Relaxed crystal structures

Hf2N (I41/amd), relaxed in r2SCAN:
{"group": "I4_1/amd", "origin": 2, "cell": {"a": 4.457, "c": 9.388}, "sites": [["Hf", "8e", 0, 0.25, 0.111], ["N", "4a", 0, 0.75, 0.125]]}

TiB2 (I41/amd), relaxed in PBEsol:
{"group": "I4_1/amd", "origin": 2, "cell": {"a": 3.086, "c": 10.487}, "sites": [["B", "8e", 0, 0.25, 0.2919], ["Ti", "4a", 0, 0.75, 0.125]]}

CuTi32N16 (P-4m2), no spin, relaxed in r2SCAN:
{"group": "P-4m2", "cell": {"a": 8.301, "c": 8.923}, "sites": [["Cu", "1a", 0, 0, 0], ["N", "1d", 0, 0, 0.5], ["N", "1c", 0.5, 0.5, 0.5], ["N", "2g", 0, 0.5, 0.497], ["N", "4h", 0.2526, 0.2526, 0], ["N", "4j", 0.2529, 0, 0.2514], ["N", "4k", 0.2507, 0.5, 0.2511], ["Ti", "2e", 0, 0, 0.2757], ["Ti", "2f", 0.5, 0.5, 0.2714], ["Ti", "2g", 0, 0.5, 0.2677], ["Ti", "2g", 0, 0.5, 0.7246], ["Ti", "8l", 0.2518, 0.2501, 0.2308], ["Ti", "4j", 0.2789, 0, 0.0225], ["Ti", "4j", 0.2505, 0, 0.4819], ["Ti", "4k", 0.2589, 0.5, 0.0219], ["Ti", "4k", 0.2502, 0.5, 0.4802]]}
